Relaxed structures from a DFT study of an O vacancy near the interface of Al2O3 on Al0.25Ga0.75N(0001)

They can include metastable forms and reference structures, such as a clean host or a free molecule. Learned potentials proposed many of the starting structures, and made any amorphous part.

A periodic cell (Al142Ga112H8N150O157), relaxed in HSE06:
569
Lattice="11.037 11.47 0 -11.92 11.47 0 -0.3357 -0.4538 23.5157" pbc="T T T"
N -8.433 12.358 0.017
N 3.046 12.357 0.024
N -6.348 14.652 0.049
N 2.527 4 0.122
N -0.533 4.793 0.106
N -3.644 5.493 0.076
N 0.8 10.095 0.074
N 5.129 14.648 0.053
N 2.083 15.471 0.124
N -0.974 16.266 0.126
N -4.083 16.968 0.076
N 0.356 21.562 0.067
N 0.352 1.683 0.206
N 4.704 6.292 0.21
N -4.564 8.596 0.19
N 6.915 8.594 0.193
N -0.089 13.155 0.21
N -3.2 13.873 0.165
N 8.275 13.865 0.161
N 4.263 17.763 0.213
N 1.729 7.083 0.285
N -1.445 7.846 0.311
N -7.535 9.331 0.257
N 3.943 9.331 0.26
N -2.37 10.928 0.337
N 9.109 10.921 0.333
N -5.389 11.637 0.325
N 6.088 11.633 0.327
N 1.289 18.553 0.288
N -1.885 19.315 0.332
Ga -1.008 3.01 0.749
Al -6.752 12.931 0.731
Al 4.727 12.929 0.735
Ga -9.742 13.651 0.725
Ga 1.738 13.651 0.73
Ga -4.578 15.192 0.695
Ga 6.901 15.188 0.694
Ga 1.213 5.255 0.799
Ga -1.909 6.003 0.798
Ga -4.944 6.766 0.783
Ga 0.345 8.352 0.848
Ga -8.917 10.626 0.761
Ga 2.562 10.625 0.767
Ga -0.527 11.341 0.813
Ga -1.447 14.477 0.761
Ga -7.606 15.936 0.771
Ga 3.874 15.935 0.772
Ga 0.777 16.726 0.811
Ga -2.355 17.472 0.814
Ga -5.389 18.235 0.785
Ga -0.968 22.811 0.81
Al 3.479 7.575 0.851
Ga -2.814 9.093 0.895
Ga 8.661 9.094 0.903
Al -5.818 9.838 0.865
Al 5.659 9.836 0.868
Al -3.643 12.192 0.889
Al 7.836 12.188 0.888
Al 3.04 19.046 0.853
Ga -0.091 19.825 0.856
N -0.97 2.971 2.706
N 4.308 4.492 2.731
N -4.963 6.801 2.739
N 6.515 6.8 2.741
N 3.391 7.562 2.738
N -8.934 10.67 2.723
N 2.545 10.67 2.728
N -6.756 12.866 2.677
N 4.722 12.864 2.679
N -9.773 13.64 2.702
N 1.706 13.641 2.706
N -1.411 14.442 2.714
N -4.53 15.198 2.694
N 6.949 15.196 2.693
N 3.867 15.962 2.732
N 2.95 19.033 2.74
N 1.232 5.303 2.757
N -1.873 6.015 2.759
N 0.385 8.308 2.793
N -2.76 9.091 2.814
N 8.718 9.091 2.82
N -5.826 9.893 2.751
N 5.653 9.891 2.754
N -0.537 11.373 2.756
N 10.942 11.372 2.753
N -3.686 12.155 2.767
N 7.793 12.153 2.766
N 0.792 16.774 2.764
N -2.315 17.485 2.769
N -0.055 19.779 2.798
Ga 2.541 3.978 3.344
Ga -7.617 9.369 3.349
Al -5.425 11.655 3.341
Al 6.054 11.654 3.341
Al -8.484 12.403 3.337
Al 2.995 12.402 3.34
Ga -6.289 14.665 3.322
Ga 5.19 14.665 3.322
Ga 2.102 15.447 3.348
Ga 0.358 1.7 3.353
Ga -0.536 4.749 3.377
Ga -3.652 5.504 3.354
Ga 4.745 6.285 3.354
Al 1.673 7.045 3.372
Ga -1.417 7.806 3.38
Ga -4.531 8.58 3.404
Ga 6.946 8.579 3.408
Ga 3.861 9.367 3.35
Ga 0.802 10.115 3.398
Ga -2.322 10.89 3.393
Ga 9.157 10.89 3.394
Ga -0.082 13.169 3.358
Ga -3.192 13.948 3.357
Ga 8.287 13.947 3.353
Ga -0.977 16.219 3.384
Ga -4.096 16.974 3.36
Ga 4.305 17.755 3.353
Al 1.234 18.516 3.377
Ga -1.858 19.277 3.385
Ga 0.362 21.588 3.399
N -5.403 11.649 5.243
N 6.076 11.649 5.243
N 0.309 1.722 5.312
N -2.699 2.476 5.314
N 2.539 3.977 5.298
N -0.556 4.707 5.339
N -3.671 5.545 5.311
N -6.688 6.315 5.312
N 4.79 6.315 5.313
N 1.66 7.035 5.273
N -1.448 7.838 5.333
N -7.643 9.388 5.301
N 3.835 9.387 5.302
N -10.657 10.128 5.345
N 0.821 10.127 5.345
N -2.31 10.839 5.347
N 9.169 10.839 5.348
N -8.52 12.368 5.256
N 2.959 12.368 5.258
N -0.133 13.192 5.316
N -3.141 13.947 5.317
N -6.28 14.684 5.282
N 5.199 14.684 5.282
N 2.098 15.447 5.301
N -0.996 16.177 5.344
N -4.113 17.014 5.315
N 1.22 18.506 5.277
N -1.888 19.308 5.336
N -4.494 8.563 5.357
N 6.985 8.562 5.359
Ga 2.092 2.193 5.943
Al -0.978 2.958 5.943
Ga -4.067 3.734 5.914
Ga 4.315 4.506 5.89
Ga 1.219 5.254 5.947
Ga -1.878 6.026 5.918
Al -4.951 6.807 5.907
Al 6.526 6.806 5.91
Ga -8.053 7.583 5.915
Ga 3.424 7.582 5.914
Ga 0.344 8.327 5.934
Al -2.747 9.086 5.929
Al 8.731 9.086 5.931
Ga -5.85 9.869 5.913
Ga 5.628 9.869 5.913
Al -8.931 10.633 5.924
Al 2.547 10.632 5.924
Ga -3.638 12.15 5.924
Ga 7.841 12.151 5.923
Ga -6.748 12.9 5.9
Ga 4.73 12.9 5.9
Ga 1.651 13.663 5.946
Al -1.419 14.428 5.947
Ga -4.509 15.204 5.918
Ga 3.875 15.977 5.89
Ga -2.319 17.496 5.922
Ga -0.097 19.798 5.936
Ga -0.093 -0.08 5.961
Ga -0.534 11.389 5.962
Ga 0.778 16.724 5.95
N 4.268 4.496 7.832
N -4.947 6.809 7.796
N 6.532 6.808 7.799
N -2.727 9.1 7.827
N 8.752 9.1 7.828
N -8.913 10.608 7.825
N 2.565 10.608 7.825
N 3.827 15.967 7.832
N -0.058 -0.05 7.92
N 2.057 2.229 7.923
N -0.98 2.906 7.856
N -4.043 3.702 7.868
N 1.25 5.227 7.925
N -1.862 6.013 7.862
N -8.047 7.624 7.869
N 3.431 7.623 7.869
N 0.347 8.316 7.885
N -5.894 9.878 7.862
N 5.584 9.878 7.862
N -0.5 11.42 7.921
N -3.637 12.177 7.885
N 7.842 12.177 7.883
N -6.761 12.916 7.853
N 4.716 12.916 7.853
N 1.615 13.699 7.925
N -1.422 14.376 7.859
N -4.484 15.171 7.871
N 0.809 16.697 7.928
N -2.303 17.483 7.864
N -0.094 19.787 7.886
Ga -6.721 6.3 8.412
Ga 4.757 6.299 8.412
Ga -4.518 8.62 8.436
Ga 6.96 8.619 8.436
Ga -6.294 14.706 8.438
Ga 5.184 14.706 8.436
Al 0.33 1.691 8.54
Al -2.73 2.451 8.455
Al 2.571 3.971 8.477
Ga -0.572 4.719 8.5
Ga -3.639 5.524 8.462
Ga 1.678 7.053 8.505
Ga -1.421 7.795 8.501
Al -7.622 9.38 8.467
Al 3.856 9.38 8.466
Ga -10.67 10.096 8.534
Ga 0.808 10.095 8.535
Ga -2.285 10.887 8.498
Ga 9.194 10.888 8.498
Ga -5.42 11.663 8.5
Ga 6.059 11.664 8.499
Ga -8.525 12.393 8.508
Ga 2.953 12.392 8.508
Al -0.112 13.16 8.542
Al -3.172 13.92 8.458
Al 2.13 15.441 8.478
Ga -1.014 16.189 8.504
Ga -4.08 16.994 8.466
Ga 1.237 18.524 8.506
Ga -1.863 19.264 8.503
N -2.702 2.473 10.339
N -6.708 6.28 10.333
N 4.77 6.278 10.333
N -3.143 13.942 10.342
N 2.652 3.981 10.39
N -3.67 5.538 10.412
N -1.416 7.762 10.45
N -4.538 8.701 10.372
N 6.939 8.7 10.371
N -7.623 9.415 10.365
N 3.855 9.416 10.364
N -2.262 10.885 10.447
N 9.216 10.885 10.446
N -6.316 14.74 10.375
N 5.162 14.741 10.373
N 2.211 15.451 10.39
N -4.108 17.007 10.416
N 0.304 1.683 10.493
N -0.603 4.699 10.472
N 1.695 7.028 10.481
N -10.627 10.044 10.501
N 0.851 10.043 10.502
N -5.457 11.677 10.463
N 6.021 11.678 10.461
N -8.552 12.362 10.479
N 2.926 12.362 10.479
N -0.137 13.153 10.495
N -1.044 16.17 10.476
N 1.254 18.499 10.48
N -1.857 19.231 10.451
Ga -4.074 3.717 10.912
Ga 1.234 5.2 10.89
Ga -4.515 15.187 10.916
Ga 0.793 16.671 10.889
Al -1.021 2.933 11.038
Al 4.384 4.561 10.983
Ga -4.974 6.869 10.957
Ga 6.505 6.868 10.956
Ga -7.982 7.599 10.969
Ga 3.498 7.599 10.966
Ga -2.729 9.109 10.998
Ga 8.748 9.108 10.997
Al -5.884 9.91 10.988
Al 5.595 9.91 10.983
Ga -6.795 12.984 11.025
Ga 4.682 12.984 11.022
Al -1.462 14.404 11.041
Al 3.943 16.033 10.982
Ga 2.086 2.231 11.064
Ga 0.342 8.254 11.143
Al -8.924 10.602 11.108
Al 2.554 10.601 11.11
Ga -3.637 12.16 11.055
Ga 7.841 12.161 11.051
Ga 1.644 13.701 11.064
Ga -0.1 19.726 11.142
Ga -1.941 6.011 11.158
Ga -11.978 11.286 11.18
Ga -0.498 11.288 11.181
Ga -2.381 17.481 11.169
H -3.597 12.188 12.595
H 7.879 12.198 12.591
O 1.146 4.985 12.719
O 6.609 7.349 12.721
O -4.873 7.358 12.722
O -6.145 9.91 12.729
O 5.338 9.911 12.725
O -4.583 14.836 12.749
O 6.895 14.836 12.746
O 4.299 16.231 12.748
O 0.716 16.461 12.719
O -7.595 7.48 12.772
O 3.892 7.486 12.767
O -2.398 8.962 12.823
O -7.178 13.487 12.845
O 4.297 13.49 12.843
O -7.18 16.228 12.751
O -2.843 20.429 12.819
O -1.074 2.971 12.866
O -8.885 10.785 12.906
O 2.594 10.784 12.908
O -1.514 14.447 12.868
O 1.881 2.426 12.989
O -2.481 6.116 12.993
O 0.237 7.87 13.049
O -0.234 10.729 12.991
O 1.436 13.898 12.988
O -2.912 17.582 13.005
O -0.201 19.343 13.046
O -0.679 22.195 12.988
Al -3.316 7.654 13.552
Al -6.226 14.848 13.627
Al 5.251 14.85 13.621
Al -3.753 19.117 13.553
Al -2.723 2.84 13.744
Al 0.512 3.554 13.664
Al -6.153 8.295 13.693
Al 5.334 8.298 13.69
Al 0.071 15.033 13.664
Al 4.006 6.045 13.787
Al 0.834 6.365 13.79
Al -7.312 10.738 13.838
Al 4.17 10.735 13.83
Al -3.162 14.318 13.75
Al 3.558 17.508 13.794
Al 0.399 17.841 13.785
Al -0.889 9.201 13.937
Al -1.337 20.661 13.942
Al -8.59 13.625 13.982
Al 2.886 13.628 13.981
Al -10.332 11.146 14.185
Al 1.145 11.15 14.195
O -0.378 5.345 14.591
O 2.422 6.166 14.63
O -3.22 12.746 14.625
O 8.258 12.744 14.623
O -0.805 16.826 14.595
O 1.976 17.639 14.645
O 6.976 8.561 14.749
Al -2.155 5.691 14.76
O -4.499 8.558 14.761
O -6.362 11.867 14.82
O 5.108 11.871 14.814
O -7.761 14.986 14.848
O 3.713 14.996 14.841
Al -2.585 17.175 14.793
O -6.364 6.775 14.909
O 5.112 6.782 14.911
O -7.224 9.305 14.869
O 4.257 9.309 14.864
O -2.455 3.951 15.046
O -1.88 7.581 14.983
O -8.803 12.147 14.99
O 2.664 12.153 14.991
O -2.892 15.426 15.05
O -2.32 19.072 14.985
O 0.456 0.8 15.059
O 0.742 9.639 15.126
O -1.991 10.187 15.122
O 9.489 10.194 15.112
O 0.006 12.262 15.075
O -5.217 14.379 15.082
O 6.255 14.374 15.077
O 0.312 21.114 15.122
Al -1.746 11.913 15.268
Al 9.742 11.914 15.25
O 0.843 3.352 15.4
Al 6.612 12.548 15.433
Al -4.865 12.555 15.438
O 0.403 14.82 15.397
O -3.943 5.847 15.533
O -4.394 17.322 15.533
Al -3.465 9.544 15.848
Al 8.02 9.539 15.833
Al -4.963 7.23 16.006
Al 6.517 7.241 16.005
Al -3.977 4.128 16.177
Al -4.417 15.61 16.182
Al -0.114 4.742 16.327
Al -0.556 16.215 16.326
Al 2.372 6.35 16.399
O -4.193 11.013 16.414
O 7.275 11.003 16.4
Al -7.395 12.221 16.358
Al 4.082 12.221 16.353
Al 1.923 17.818 16.416
Al 0.561 1.929 16.557
Al -7.44 9.027 16.559
Al 4.039 9.031 16.554
Al 0.113 13.404 16.559
Al -7.57 15.324 16.59
Al 3.913 15.327 16.582
O -8.955 8.099 16.728
O 2.528 8.099 16.719
O -1.153 1.281 16.77
O 0.744 6.167 16.804
Al 0.992 9.083 16.771
O -1.604 12.76 16.784
O -2.167 17.165 16.818
Al 0.553 20.575 16.772
O -1.727 5.69 16.874
Al -1.83 7.463 16.863
O 0.307 17.614 16.861
Al -2.269 18.944 16.904
O -3.474 8.171 16.991
O -5.759 12.803 17.036
O 5.721 12.798 17.033
O -3.927 19.643 16.975
O -8.099 13.729 17.143
O 3.385 13.732 17.129
O -6.159 7.941 17.222
O 5.315 7.946 17.223
O -5.991 15.884 17.231
O 5.492 15.88 17.226
O 3.262 5.11 17.281
O -0.679 8.749 17.322
O -7.516 10.658 17.301
O 3.957 10.659 17.299
O 2.832 16.58 17.285
O -1.108 20.244 17.3
O -0.2 3.418 17.56
O -0.642 14.887 17.552
O -2.989 3.665 17.654
O -3.427 15.183 17.665
Al -1.858 2.359 17.95
Al 6.726 11.743 17.925
Al -4.748 11.759 17.936
O -10.415 12.796 18.004
O 1.084 12.809 17.999
Al -2.306 13.867 17.951
O -9.91 9.801 18.361
O 1.55 9.8 18.353
Al -2.412 5.166 18.571
O 8.055 12.553 18.642
Al -2.842 16.722 18.559
O -3.432 12.591 18.651
Al -8.637 13.709 18.829
Al 2.81 13.703 18.801
Al -6.409 7.583 18.946
Al 5.056 7.584 18.945
O -2.194 18.594 18.863
Al -1.167 9.279 18.98
Al 5.433 16.005 19.049
Al -1.642 20.668 18.977
O -5.568 10.704 19.091
O 5.902 10.699 19.087
Al -10.4 11.382 19.101
Al 1.098 11.392 19.1
Al -6.037 16.02 19.053
O 2.111 3.592 19.218
Al 2.902 5.235 19.245
O -2.785 10.046 19.223
O 8.682 10.007 19.225
Al -7.39 10.568 19.217
Al 4.084 10.567 19.218
O -0.626 10.976 19.173
O 1.659 15.067 19.215
Al 2.483 16.692 19.247
O -1.075 22.382 19.187
Al 0.285 3.339 19.343
O 4.634 5.92 19.298
O 1.654 6.57 19.343
O -7.736 8.73 19.261
O 3.73 8.732 19.263
Al -0.169 14.85 19.339
O 4.206 17.389 19.299
O 1.241 18.034 19.357
O -0.92 2.042 19.476
O -0.864 4.799 19.545
Al 1.93 8.361 19.536
O -8.52 11.993 19.472
O 2.954 11.993 19.466
O -1.374 13.557 19.487
O -7.123 14.658 19.537
O 4.331 14.661 19.53
O -1.279 16.324 19.491
Al 1.503 19.837 19.528
O -3.966 5.078 19.583
Al 9.402 11.845 19.573
Al -2.079 11.891 19.577
O -4.397 16.592 19.577
Al -0.266 6.594 19.668
Al -4.358 9.604 19.728
Al 7.105 9.598 19.731
Al -0.628 18.047 19.698
O -4.987 8.018 19.811
O 6.48 8.012 19.814
O 0.112 8.469 19.975
O -0.324 19.897 19.961
O -10.337 11.121 21.019
O 1.144 11.124 21.021
O 0.546 3.499 21.223
O 3.032 5.043 21.176
O -7.498 10.527 21.192
O 3.977 10.529 21.193
O -5.21 13.476 21.237
O 6.256 13.464 21.231
O 0.099 15.01 21.222
O 2.596 16.51 21.177
O -9.433 8.587 21.347
O -2.635 12.008 21.302
O 8.835 11.991 21.294
O 2.044 8.582 21.355
O -8.516 13.672 21.427
O 2.954 13.67 21.434
Al -6.699 14.328 21.426
Al 4.77 14.322 21.422
O 5.334 16.142 21.436
O -6.138 16.154 21.427
O -2.561 3.753 21.488
Al -3.904 5.032 21.526
O -0.655 6.285 21.465
O -4.242 9.671 21.499
O 7.226 9.669 21.502
Al -8.74 11.843 21.549
O -2.993 15.242 21.485
Al -4.341 16.517 21.518
O -1.116 17.756 21.462
O -3.48 6.83 21.611
O -6.663 7.555 21.6
O 4.812 7.557 21.605
O -1.46 9.213 21.643
Al 0.472 9.521 21.64
Al 2.736 11.844 21.558
O -3.913 18.312 21.612
O -1.904 20.664 21.63
Al 0.029 20.987 21.63
Al -0.893 4.459 21.686
Al -1.336 15.937 21.728
Al 2.235 3.553 21.753
Al -4.861 7.989 21.759
Al 6.612 7.989 21.763
Al -3.596 13.515 21.787
Al 7.873 13.501 21.782
Al 1.791 15.027 21.755
Al 4.454 5.812 21.858
Al -7.813 8.92 21.906
Al 3.663 8.922 21.91
Al 4.017 17.28 21.862
Al -1.859 7.458 21.988
Al -2.737 10.401 22.034
Al 8.738 10.389 22.03
Al -2.302 18.928 22.022
H 0.012 1.21 22.702
H -0.432 12.68 22.707
H 1.36 6.653 22.781
H -5.695 11.164 22.817
H 5.78 11.161 22.819
H 0.924 18.122 22.785
